Relaxed structures from a DFT study of randomly placed Si atoms on Ta sites in Ta2N (P-3m1); 6.1 per 100 lattice sites, or 9% of the Ta sites

They can include metastable forms, forms that only their symmetry keeps from distorting, and reference structures, such as a clean host or a free molecule. Many lattices were held, and may come from another functional. Learned potentials proposed many of the starting structures, and made any amorphous part.

A periodic cell (66 N, 12 Si and 120 Ta atoms), relaxed in PBEsol with the lattice free:
198
Lattice="6.0527 -5.2692 9.9005 9.0689 10.5029 -0.0127 -7.5672 7.8738 9.8857" pbc="T T T"
Ta 0.045 1.849 1.216
Ta 4.464 4.371 1.204
Ta 5.955 7.086 1.306
Ta 7.467 9.729 1.258
Si 1.338 4.356 1.825
Si 4.239 5.977 3.271
Ta 2.981 3.427 3.627
Ta 1.465 0.873 3.676
Ta 4.513 0.864 3.658
Ta 6.024 3.548 3.674
Ta 1.522 6.11 3.702
Ta 7.455 6.155 3.686
Ta 3.008 8.682 3.73
Ta 6.012 8.771 3.66
Ta 9.021 8.762 3.683
Ta 4.508 11.37 3.716
Ta 7.534 11.379 3.745
Ta -0.06 3.497 3.787
N 3.197 5.261 4.701
N 8.985 5.305 4.816
N 2.989 -0.028 4.93
N 4.525 2.639 4.916
N 7.531 2.659 4.928
N 5.986 5.27 4.928
N 1.493 7.899 4.86
N 4.529 7.902 4.909
N 7.528 7.882 4.92
N 10.527 7.868 4.874
N 2.949 10.44 4.898
N -1.576 2.617 5.042
N 1.484 2.637 4.972
N 0.002 5.29 5
N 5.983 10.477 5.023
N 9.044 10.494 4.986
N 4.49 13.102 4.972
Ta 5.991 7.049 6.098
Ta 1.481 -0.94 6.197
Ta 4.525 -0.889 6.191
Ta 3.013 1.716 6.15
Ta 6.038 1.767 6.193
Ta 4.516 4.411 6.195
Ta 7.559 4.437 6.196
Ta 1.624 4.477 6.18
Ta 12.025 6.992 6.161
Ta 0.139 7.093 6.182
Ta 7.512 9.567 6.211
Ta 2.845 12.172 6.183
Ta 4.491 14.839 6.19
Ta 0.007 1.762 6.261
Ta -1.48 4.399 6.266
Ta 4.381 9.562 6.256
Ta 5.985 12.226 6.258
Si 9.241 6.824 6.828
Si 1.548 9.649 6.773
Si 3.261 6.748 6.949
Si -4.551 6.196 8.02
Si 2.884 3.367 8.12
Si 5.013 5.884 8.292
Ta 6.103 -1.765 8.514
Ta 7.585 0.855 8.548
Ta 3.042 -1.788 8.598
Ta 1.52 0.894 8.641
Ta 4.508 0.906 8.583
Ta 6.054 3.426 8.643
Ta -3.054 3.549 8.644
Ta 0.014 3.492 8.637
Ta 13.581 6.092 8.617
Ta -3.069 8.69 8.61
Ta -0.01 8.738 8.633
Ta 5.998 8.697 8.64
Ta 9.069 8.73 8.584
Ta -1.53 11.383 8.619
Ta 4.499 11.39 8.626
Ta 7.548 11.369 8.611
Ta 2.974 14.097 8.63
Ta 9.214 3.528 8.656
Ta -1.562 6.106 8.653
Ta 7.602 6.104 8.652
Ta 3.012 8.73 8.681
Ta 1.479 11.43 8.702
Ta 1.571 6.039 8.758
Ta 10.742 5.994 8.794
Ta -0.053 14.168 8.77
N 7.564 -2.663 9.736
N 6.049 -0.039 9.716
N 4.618 -2.619 9.764
N 9.084 -0.042 9.758
N 7.611 2.598 9.82
N 5.939 5.27 9.81
N 10.588 7.853 9.831
N -3.046 10.479 9.842
N 6.03 -5.23 9.938
N 3.055 -0.028 9.863
N -1.527 2.629 9.87
N 1.604 2.648 9.9
N 4.54 2.605 9.908
N -0.018 5.233 9.917
N -3.046 5.266 9.932
N -4.553 7.842 9.935
N 1.497 7.841 9.934
N -1.526 7.873 9.912
N 7.585 7.855 9.879
N -0.048 10.505 9.929
N 3 10.505 9.924
N 6.041 10.468 9.856
N 9.091 10.46 9.863
N -1.576 13.162 9.925
N 1.479 13.186 9.925
N 4.49 13.154 9.872
N 2.995 15.807 9.918
N 10.488 2.493 9.964
N 3.02 5.216 10.023
N 4.519 7.849 9.957
N -0.095 15.873 10
N 9.64 4.929 10.306
N 12.215 5.785 10.264
Ta 7.628 4.371 11.027
Ta 4.617 -0.943 11.073
Ta 6.102 1.617 11.101
Ta 8.981 1.597 11.116
Ta -0.006 1.712 11.126
Ta 4.514 4.344 11.137
Ta 9.126 6.902 11.078
Ta 6.066 6.972 11.131
Ta 7.575 9.598 11.119
Ta 10.636 9.552 11.091
Ta -4.611 9.68 11.095
Ta 6.027 12.243 11.116
Ta 4.508 14.906 11.123
Ta 3.074 1.716 11.156
Ta -1.504 4.349 11.179
Ta 1.492 4.322 11.205
Ta -6.077 7.031 11.175
Ta -3.058 7.007 11.16
Ta -0.02 6.981 11.191
Ta 3.035 6.998 11.198
Ta -1.56 9.632 11.181
Ta 1.474 9.612 11.17
Ta 4.533 9.651 11.162
Ta -0.061 12.285 11.174
Ta 2.99 12.267 11.162
Ta 1.476 14.896 11.198
Si 10.485 4.204 11.654
Si 12.089 6.874 11.663
Ta 6.07 3.458 13.443
Ta 1.54 0.842 13.537
Ta -4.557 6.133 13.543
Ta 4.561 6.138 13.533
Ta 7.567 6.071 13.495
Ta 6.065 8.716 13.507
Ta 9.114 8.717 13.478
Ta 2.999 8.784 13.544
Ta 1.474 11.38 13.52
Ta 4.531 11.379 13.516
Ta 7.574 11.351 13.505
Ta 2.96 14.027 13.518
Ta 6.03 13.998 13.507
Ta 3.029 -1.761 13.57
Ta 4.564 0.855 13.573
Ta 0.035 3.471 13.567
Ta 3.081 3.483 13.576
Ta -1.514 6.111 13.564
Ta 1.547 6.116 13.578
Ta -0.018 8.757 13.568
N 6.102 5.2 14.667
N 7.569 7.841 14.676
N -1.519 2.62 14.765
N 1.546 2.59 14.813
N 4.637 2.642 14.841
N -3.056 5.227 14.814
N 0.013 5.222 14.818
N 3.09 5.228 14.835
N -1.537 7.871 14.816
N 1.533 7.887 14.818
N 4.57 7.882 14.751
N 9.06 10.439 14.779
N 3.029 10.518 14.794
N 6.048 10.471 14.759
N 4.519 13.14 14.75
N 3.032 -0.044 14.856
Ta 2.928 12.316 15.939
Ta -0.019 1.711 16.017
Ta 3.096 1.758 16.042
Ta 4.743 4.457 16.033
Ta 0.022 7 16.044
Ta 3.099 7.01 16.037
Ta 6.06 12.238 15.998
Ta -1.521 4.358 16.054
Ta 1.563 4.355 16.073
Ta 7.513 9.529 16.067
Ta 4.545 9.605 16.063
Ta 1.502 9.652 16.064
Si 6.036 7.208 16.719
Si 4.479 11.612 17.929
Ta 1.516 6.093 18.438
Ta 3.067 8.789 18.443
Ta 0.024 3.376 18.475
Ta 7.496 11.361 18.568

A periodic cell (66 N, 12 Si and 120 Ta atoms), relaxed in PBEsol with the lattice free:
198
Lattice="6.0605 -5.2732 9.8822 9.0724 10.5043 -0.0113 -7.5702 7.8761 9.8615" pbc="T T T"
N -0.024 0.039 0.038
Ta 0.047 1.842 1.218
Ta 4.47 4.369 1.208
Ta 5.971 7.078 1.305
Ta 7.472 9.721 1.251
Si 1.339 4.418 1.84
Si 4.253 5.976 3.288
Ta 2.982 3.441 3.625
Ta 6.017 8.77 3.649
Ta 1.472 0.878 3.669
Ta 4.519 0.874 3.656
Ta 6.024 3.548 3.664
Ta 1.534 6.142 3.75
Ta 7.457 6.154 3.675
Ta 3.007 8.686 3.737
Ta 9.03 8.763 3.669
Ta 4.507 11.36 3.717
Ta 7.544 11.377 3.733
Ta -0.051 3.499 3.775
N 3.199 5.256 4.719
N 8.99 5.305 4.795
N 2.995 -0.007 4.928
N 4.524 2.647 4.916
N 7.535 2.662 4.917
N 5.977 5.266 4.919
N 4.54 7.898 4.899
N 7.536 7.882 4.905
N 10.539 7.874 4.856
N 1.487 7.956 4.91
N 2.94 10.437 4.926
N -1.564 2.621 5.026
N 1.499 2.644 4.971
N 0.014 5.277 5.004
N 5.997 10.473 5.009
N 9.054 10.496 4.974
N 4.5 13.099 4.958
Ta 6.003 7.044 6.091
Ta 12.025 6.998 6.15
Ta 1.49 -0.934 6.183
Ta 4.529 -0.884 6.179
Ta 3.026 1.728 6.173
Ta 0.021 1.764 6.245
Ta 6.046 1.772 6.185
Ta 4.527 4.406 6.209
Ta 7.567 4.441 6.181
Ta 1.635 4.477 6.2
Ta 0.11 7.086 6.176
Ta 4.404 9.558 6.247
Ta 7.526 9.562 6.195
Ta 2.877 12.189 6.159
Ta 5.999 12.225 6.234
Ta 4.496 14.853 6.154
Ta -1.482 4.398 6.251
Si 1.571 9.545 6.702
Si 9.244 6.804 6.819
Si 3.308 6.739 6.967
Si -4.593 6.185 7.997
Si 2.736 3.306 8.202
Si 5.043 5.848 8.289
Ta 6.12 -1.776 8.505
Ta 7.608 0.851 8.538
Ta 3.056 -1.801 8.586
Ta 1.5 0.834 8.615
Ta 4.531 0.888 8.567
Ta 6.082 3.417 8.635
Ta -0.035 3.49 8.613
Ta 9.232 3.528 8.646
Ta -3.067 3.554 8.616
Ta -1.562 6.112 8.631
Ta 7.615 6.098 8.649
Ta 13.594 6.09 8.601
Ta -3.07 8.69 8.59
Ta -0.008 8.74 8.603
Ta 6.003 8.689 8.627
Ta 9.075 8.709 8.569
Ta -1.541 11.382 8.601
Ta 1.468 11.428 8.606
Ta 4.498 11.391 8.599
Ta 7.545 11.362 8.593
Ta 2.976 14.097 8.597
Ta 1.562 6.059 8.73
Ta 3.022 8.742 8.663
Ta -0.046 14.164 8.732
Ta 10.754 5.988 8.79
N 7.576 -2.67 9.735
N 6.063 -0.047 9.698
N 9.102 -0.046 9.744
N 1.766 2.727 9.712
N 4.629 -2.626 9.755
N 3.063 -0.032 9.836
N -1.55 2.622 9.848
N 7.627 2.589 9.818
N 5.967 5.26 9.813
N 10.599 7.85 9.824
N 9.081 10.44 9.844
N -3.048 10.48 9.826
N 6.042 10.465 9.832
N 4.492 13.155 9.843
N 4.567 2.592 9.882
N -0.013 5.233 9.886
N -3.045 5.266 9.907
N -4.552 7.843 9.915
N 1.502 7.849 9.908
N -1.522 7.875 9.889
N 4.524 7.852 9.942
N 7.595 7.851 9.872
N -0.033 10.511 9.889
N 2.983 10.52 9.882
N -1.573 13.162 9.898
N 1.476 13.163 9.872
N 3.002 15.811 9.885
N 10.491 2.495 9.974
N 3.022 5.227 9.998
N -0.098 15.87 9.965
N 12.231 5.775 10.243
N 9.653 4.927 10.304
Ta 7.642 4.364 11.019
Ta 4.624 -0.945 11.057
Ta 6.113 1.607 11.095
Ta 8.986 1.58 11.12
Ta 0.014 1.724 11.057
Ta 3.092 1.714 11.124
Ta -1.498 4.347 11.149
Ta 4.522 4.343 11.107
Ta 9.139 6.901 11.073
Ta -6.079 7.026 11.147
Ta -3.056 7.008 11.133
Ta 6.07 6.973 11.117
Ta 1.479 9.617 11.139
Ta 7.581 9.601 11.1
Ta 10.647 9.562 11.074
Ta -4.608 9.676 11.072
Ta 4.53 9.657 11.135
Ta 6.028 12.243 11.088
Ta -0.056 12.285 11.141
Ta 2.986 12.271 11.122
Ta 4.509 14.908 11.094
Ta 1.5 4.323 11.17
Ta -0.014 6.981 11.162
Ta 3.037 6.998 11.172
Ta -1.554 9.631 11.153
Ta 1.478 14.892 11.154
Si 10.489 4.127 11.619
Si 12.082 6.858 11.647
Ta 6.071 3.463 13.424
Ta 3.031 -1.775 13.545
Ta 1.545 0.84 13.5
Ta 0.035 3.48 13.529
Ta 3.086 3.485 13.543
Ta -4.555 6.148 13.51
Ta -1.514 6.12 13.532
Ta 4.564 6.136 13.502
Ta 7.573 6.071 13.487
Ta 6.069 8.721 13.484
Ta 9.109 8.711 13.472
Ta -0.015 8.764 13.535
Ta 3.011 8.783 13.522
Ta 1.475 11.382 13.483
Ta 4.531 11.388 13.481
Ta 7.586 11.366 13.453
Ta 2.957 14.037 13.476
Ta 6.031 14.01 13.474
Ta 4.576 0.852 13.558
Ta 1.551 6.12 13.553
N -1.525 2.625 14.722
N 6.104 5.205 14.65
N 7.551 7.83 14.691
N 4.589 7.878 14.732
N 9.061 10.448 14.739
N 6.054 10.487 14.716
N 4.517 13.151 14.71
N 3.04 -0.044 14.818
N 1.547 2.593 14.772
N 4.628 2.644 14.816
N -3.059 5.233 14.78
N 0.013 5.227 14.784
N 3.094 5.23 14.805
N -1.532 7.878 14.786
N 1.531 7.897 14.783
N 3.024 10.528 14.75
Ta 2.93 12.326 15.899
Ta -0.027 1.719 15.97
Ta 3.085 1.756 16.018
Ta -1.525 4.364 16.012
Ta 1.562 4.358 16.035
Ta 4.739 4.461 16
Ta 0.025 7.004 16.009
Ta 3.093 7.016 16.005
Ta 7.518 9.548 16.028
Ta 4.535 9.627 16.022
Ta 1.504 9.66 16.028
Ta 6.057 12.25 15.961
Si 5.961 7.218 16.653
Si 4.479 11.609 17.889
Ta 0.031 3.371 18.435
Ta 1.526 6.09 18.405
Ta 3.078 8.794 18.413
Ta 7.507 11.36 18.524

A periodic cell (66 N, 12 Si and 120 Ta atoms), relaxed in PBEsol with the lattice free:
198
Lattice="10.5994 7.9074 -0.0372 -4.5385 7.8555 9.9578 7.5039 -7.8643 9.9363" pbc="T T T"
Ta 9.07 6.949 1.129
Ta 4.612 4.407 1.181
Ta 3.032 1.745 1.258
Si 7.589 4.586 1.823
Si 9.086 8.757 3.007
Ta 4.605 6.215 3.491
Ta 1.42 0.835 3.622
Ta -0.047 3.464 3.612
Ta 2.978 3.534 3.592
Ta 6.033 3.562 3.619
Ta 2.984 -1.739 3.699
Ta 4.488 0.911 3.691
Ta 7.543 0.927 3.701
Ta 9.059 3.586 3.712
Ta 10.554 6.238 3.659
Ta 7.59 6.347 3.725
N 0.05 5.227 4.678
N 3.049 5.355 4.721
N 4.608 7.998 4.693
N 1.496 2.613 4.787
N 6.063 5.353 4.837
N 2.975 0.062 4.935
N 4.508 2.697 4.876
N 7.504 2.694 4.949
N 12.05 5.304 4.923
N 9.076 5.381 4.946
N 4.495 -2.6 4.996
N 9.04 0.039 4.991
N 6.022 0.054 4.973
N 10.548 2.686 4.966
N 10.537 7.985 4.968
N 7.645 8.07 4.969
N 9.104 10.629 4.993
Ta 4.488 4.523 5.996
Ta 5.967 7.2 5.999
Ta 7.536 4.511 6.139
Ta 4.489 -0.81 6.244
Ta 5.977 1.817 6.216
Ta 9.017 1.805 6.229
Ta 12.066 1.791 6.208
Ta 0.049 1.865 6.208
Ta 2.984 1.879 6.2
Ta 13.574 4.44 6.209
Ta 10.542 4.455 6.213
Ta 9.065 7.145 6.228
Ta 12.098 7.07 6.166
Ta 7.589 9.787 6.179
Ta 6.025 -3.47 6.258
Ta 7.524 -0.831 6.262
Ta -1.164 4.501 6.311
Ta 2.381 6.622 6.323
Si 4.425 9.471 6.741
Si -0.071 6.905 6.924
Si 1.589 4.182 7.013
Si 4.429 6.344 7.914
Si 6.088 3.628 8.032
Si 1.542 0.935 8.111
Ta 7.532 -4.346 8.638
Ta 5.967 -1.687 8.641
Ta 9.02 -1.727 8.624
Ta 12.055 -1.736 8.615
Ta 2.953 -1.635 8.637
Ta 10.52 0.87 8.562
Ta 13.565 0.917 8.587
Ta 16.619 0.889 8.555
Ta 8.963 3.536 8.621
Ta 11.994 3.57 8.582
Ta 15.073 3.575 8.57
Ta 3.643 3.893 8.601
Ta 7.238 6.05 8.63
Ta 10.468 6.185 8.63
Ta 7.54 11.323 8.65
Ta 6.096 13.956 8.605
Ta 7.442 0.977 8.652
Ta 5.922 8.636 8.681
Ta 0.044 8.69 8.728
Ta 8.998 8.695 8.702
Ta 4.532 11.29 8.684
Ta 4.349 0.98 8.753
Ta -1.511 6.017 8.841
Ta 3.006 8.577 8.751
Ta 0.051 3.316 8.919
Ta 1.54 5.994 8.949
N 8.9 5.316 9.712
N 5.996 -5.237 9.839
N 13.633 -2.653 9.842
N 8.99 0.045 9.848
N 15.099 0.035 9.811
N 12.065 0.052 9.849
N 10.505 2.672 9.769
N 13.551 2.677 9.79
N 12.026 5.315 9.776
N 4.534 13.069 9.827
N 9.066 -5.243 9.876
N 4.446 -2.578 9.889
N 7.488 -2.59 9.883
N 10.547 -2.639 9.864
N 5.927 0.053 9.921
N 7.47 2.676 9.947
N 0.033 10.473 9.947
N 3.025 10.46 9.925
N 2.895 0.032 10.006
N -1.484 7.838 10.006
N 7.511 7.821 9.96
N 10.489 7.862 9.959
N 9.015 10.447 9.994
N 6.051 10.45 9.96
N 7.525 13.048 9.976
N 4.427 2.632 10.116
N -0.02 5.149 10.117
N 1.498 7.814 10.095
N 1.468 2.535 10.163
N 3.017 5.157 10.203
N 6.069 5.224 10.226
N 4.535 7.91 10.173
Ta 13.496 4.409 11.024
Ta 7.516 -6.12 11.088
Ta 5.968 -3.476 11.144
Ta 9.032 -3.482 11.124
Ta 10.551 -0.852 11.071
Ta 13.592 -0.863 11.081
Ta 7.493 -0.828 11.132
Ta 9.088 1.777 11.102
Ta 11.998 1.843 11.056
Ta 15.066 1.806 11.053
Ta 11.995 6.982 11.116
Ta 4.458 -0.866 11.241
Ta 6.021 1.771 11.237
Ta 9.033 6.837 11.232
Ta -3.058 6.939 11.23
Ta 1.554 9.615 11.221
Ta 5.97 12.244 11.209
Ta 2.915 1.699 11.344
Ta -1.567 4.283 11.302
Ta 7.649 4.335 11.277
Ta -0.018 6.953 11.329
Ta 3.048 6.964 11.35
Ta 6.032 6.984 11.312
Ta 10.499 9.523 11.293
Ta 7.522 9.568 11.254
Ta 4.471 9.7 11.286
Ta 1.468 4.282 11.418
Ta 4.571 4.348 11.377
Si 10.378 4.5 11.882
Si 13.37 5.968 13.092
Ta 10.671 0.925 13.435
Si 8.917 3.138 13.382
Ta 9.018 -1.724 13.472
Ta 13.702 1.054 13.516
Ta 5.969 -1.757 13.609
Ta 7.543 0.807 13.619
Ta 12.122 3.62 13.627
Ta 15.151 3.637 13.604
Ta 7.523 11.404 13.633
Ta 1.543 0.798 13.749
Ta 4.493 0.851 13.695
Ta -0.025 3.469 13.723
Ta 6.089 3.458 13.715
Ta 1.495 6.125 13.723
Ta 4.551 6.123 13.73
Ta 7.625 6.097 13.683
Ta 9.07 8.737 13.662
Ta 6.029 8.77 13.691
Ta 3.037 3.48 13.753
Ta 10.685 6.122 13.826
N 10.332 2.748 14.444
N 9.179 0.039 14.737
N 6.095 -0.04 14.872
N 7.731 2.608 14.884
N 13.584 2.69 14.852
N 6.103 5.225 14.947
N 7.553 7.865 14.924
N 9.036 10.51 14.914
N 3.075 0.047 15.039
N 1.515 2.591 14.974
N 4.598 2.588 14.978
N 3.024 5.255 14.983
N 9.088 5.322 14.957
N 10.584 7.91 14.971
N 4.689 -2.674 15.063
N 11.664 4.915 15.334
Ta 13.647 4.467 16.047
Ta 9.356 1.745 16.055
Ta 12.191 6.942 16.109
Ta 4.608 -0.889 16.183
Ta 6.173 1.662 16.166
Ta 4.581 4.362 16.204
Ta 7.667 4.362 16.164
Ta 6.04 6.996 16.178
Ta 9.082 7.035 16.217
Ta 10.592 9.647 16.178
Ta 3.08 1.788 16.264
Si 10.545 4.338 16.59
Ta 10.551 6.095 18.55
Ta 4.523 0.831 18.61
Ta 9.051 3.438 18.587
Ta 6.044 3.468 18.567
N 13.574 7.854 19.8

A periodic cell (66 N, 12 Si and 120 Ta atoms), relaxed in PBEsol with the lattice free:
198
Lattice="-5.9995 5.2276 9.9242 -10.6324 -7.878 -5.023 3.0317 -10.4171 9.9226" pbc="T T T"
Ta -10.589 -9.621 -1.269
Ta -12.133 -6.975 -1.309
Ta -7.586 -4.367 -1.335
Ta -9.075 -6.966 -1.234
N -5.82 -5.089 -0.225
N -9.122 -5.163 -0.051
N -9.066 -10.506 -0.005
N -7.561 -7.877 0.006
N -10.624 -7.838 -0.021
N -12.131 -5.193 -0.039
N -4.558 -2.588 0.007
Ta -7.568 -6.039 1.149
Ta -9.096 -8.719 1.232
Ta -4.534 -6.057 1.233
Ta -10.619 -6.044 1.215
Ta -6.069 -3.475 1.18
Ta -9.148 -3.376 1.18
Ta -7.57 -11.349 1.314
Ta -6.048 -8.701 1.283
Ta -3.034 -3.46 1.261
Ta -1.487 -0.865 1.29
Ta -4.557 -0.844 1.291
Si -6.243 -1.69 3.063
Ta -10.619 -9.607 3.595
Ta -7.578 -9.582 3.642
Ta -12.104 -6.998 3.572
Ta -9.038 -6.921 3.55
Ta -6.038 -6.925 3.608
Ta -3.037 -6.925 3.621
Ta -13.618 -4.373 3.593
Ta -10.564 -4.343 3.597
Ta -7.562 -4.259 3.649
Ta -1.452 -4.305 3.611
Ta -7.631 -14.843 3.702
Ta -9.132 -12.261 3.654
Ta -6.072 -12.217 3.655
Ta -4.539 -9.606 3.656
Ta -4.551 -4.278 3.68
Ta -3.066 -1.723 3.719
Ta -8.936 -1.79 3.835
Ta -4.595 0.91 3.79
N -10.585 -7.849 4.776
N -4.534 -7.793 4.805
N -1.52 -7.844 4.843
N -15.086 -5.251 4.824
N -12.116 -5.233 4.839
N -3.065 -5.174 4.814
N -13.551 -2.642 4.828
N -6.067 -15.677 4.945
N -7.599 -13.076 4.947
N -4.559 -13.064 4.941
N -9.115 -10.491 4.863
N -3.01 -10.474 4.918
N -6.073 -10.45 4.914
N -7.566 -7.8 4.861
N -9.062 -5.245 4.91
N -6.036 -5.216 4.875
N 0.044 -5.226 4.904
N -10.61 -2.656 4.939
N -1.529 -2.611 4.949
N -9.091 -15.688 5.032
N -10.57 -13.039 5.008
N -4.544 -2.612 4.998
N -9.085 -0.002 5.026
N -3.026 0.019 4.977
N -7.497 -2.662 5.122
N -6.036 0.009 5.101
Ta -1.59 -6.06 6.039
Ta -9.123 -8.705 6.053
Ta 0.012 -8.727 6.079
Ta -6.014 -8.635 6.125
Ta -3.042 -8.643 6.132
Ta -13.592 -6.185 6.144
Ta -10.636 -6.159 6.072
Ta -7.558 -16.65 6.22
Ta -6.07 -13.957 6.201
Ta -9.116 -13.948 6.217
Ta -7.593 -11.301 6.164
Ta -4.55 -11.296 6.178
Ta -1.525 -11.31 6.225
Ta -10.681 -11.229 6.17
Ta -7.502 -6.086 6.169
Ta 1.556 -6.102 6.23
Ta -6.017 -3.557 6.224
Ta -3.005 -3.559 6.207
Ta -12.161 -3.543 6.207
Ta 0.009 -3.507 6.218
Ta -13.621 -0.988 6.209
Ta -10.586 -0.963 6.235
Ta -4.531 -0.895 6.233
Ta -1.509 -0.862 6.219
Ta -3.001 1.793 6.218
Ta -9.101 -3.555 6.264
Ta -7.522 -0.901 6.3
Ta -6.032 1.8 6.285
Si -4.553 -6.276 6.833
Si -15.005 -3.544 6.816
Si -12.359 -8.53 6.9
Si -9.162 -7.033 8.007
Si -0.15 -7.011 7.987
Si -10.8 0.698 8.198
Ta -6.092 -12.124 8.527
Ta -4.479 -9.504 8.511
Ta -7.54 -9.437 8.52
Ta -10.663 -14.804 8.61
Ta -7.607 -14.767 8.576
Ta -12.126 -12.177 8.559
Ta -2.991 -12.164 8.597
Ta -9.127 -12.016 8.629
Ta -10.617 -9.51 8.59
Ta -1.467 -9.494 8.616
Ta -14.951 -7.049 8.625
Ta -1.417 -4.501 8.597
Ta -4.509 -4.395 8.637
Ta -6.015 -1.755 8.645
Ta -2.968 -1.766 8.596
Ta -4.536 0.874 8.564
Ta -0.03 -12.176 8.683
Ta 1.431 -9.434 8.651
Ta -2.897 -7.003 8.698
Ta -13.495 -4.423 8.703
Ta -10.471 -4.439 8.694
Ta -7.568 -4.418 8.679
Ta -12.048 -1.786 8.652
Ta -9.023 -1.74 8.664
Ta -7.581 0.864 8.705
Ta -6.025 3.527 8.662
Ta -11.91 -6.966 8.814
Ta -6.122 -7.009 8.751
N -12.472 -10.262 9.462
N -7.603 -12.976 9.741
N -6.087 -10.37 9.685
N -3.002 0.016 9.732
N -10.613 -12.998 9.786
N -4.559 -13.035 9.786
N -3.02 -10.433 9.845
N -9.026 -10.23 9.805
N -1.488 -2.662 9.796
N 0.002 -10.418 9.945
N 2.936 -10.418 9.896
N -4.517 -7.844 9.914
N -2.991 -5.231 9.92
N -10.534 -2.625 9.914
N -7.511 -2.631 9.924
N -4.482 -2.609 9.882
N -5.96 0.013 9.917
N -7.505 2.628 9.935
N -13.534 -7.847 9.972
N -9.02 -5.255 10.04
N -12.011 -5.218 10.035
N -6.014 -5.232 9.956
N -9.028 0.001 9.955
N -10.441 -7.986 10.137
N -7.669 -7.936 10.077
N -1.532 -7.883 10.071
Ta -4.669 -11.272 11.004
Ta -9.098 -13.76 11.056
Ta -12.097 -8.885 11.126
Si -9.037 -8.82 11.097
Ta -2.952 -3.475 11.127
Ta -6.041 -8.796 11.182
Ta -10.513 -6.178 11.236
Ta -7.528 -6.144 11.21
Ta -4.501 -6.116 11.197
Ta -1.443 -6.079 11.175
Ta -9.019 -3.455 11.21
Ta -5.978 -3.488 11.196
Ta -7.448 -0.854 11.186
Ta -4.373 -0.852 11.189
Ta -5.908 1.794 11.161
Ta -3.084 -8.767 11.26
Ta 0.004 -8.687 11.253
Si -7.309 -11.378 11.729
Si -10.896 -11.273 11.681
Si -2.894 -6.931 13.105
Si -3.244 -2.081 13.334
Ta -9.028 -12.161 13.475
Ta -10.542 -9.577 13.583
Ta -7.523 -9.597 13.554
Ta -5.953 -7.06 13.621
Ta -9.016 -6.997 13.567
Ta -4.485 -4.479 13.617
Ta -7.504 -4.386 13.569
Ta -6.01 -1.74 13.562
Ta -12.144 -12.24 13.695
Ta -4.475 -9.625 13.695
N -6.019 -5.302 14.849
N -4.398 -2.58 14.796
N -9.043 -10.478 14.876
N -7.511 -7.859 14.889
N -1.564 -7.724 14.921
N -2.976 -5.237 14.896
N -4.551 -7.87 14.983
Ta -9.068 -8.724 16.13
Ta -1.452 -5.971 16.145
Ta -4.495 -6.077 16.173
Ta -2.907 -3.436 16.16
Ta -6.058 -8.729 16.272
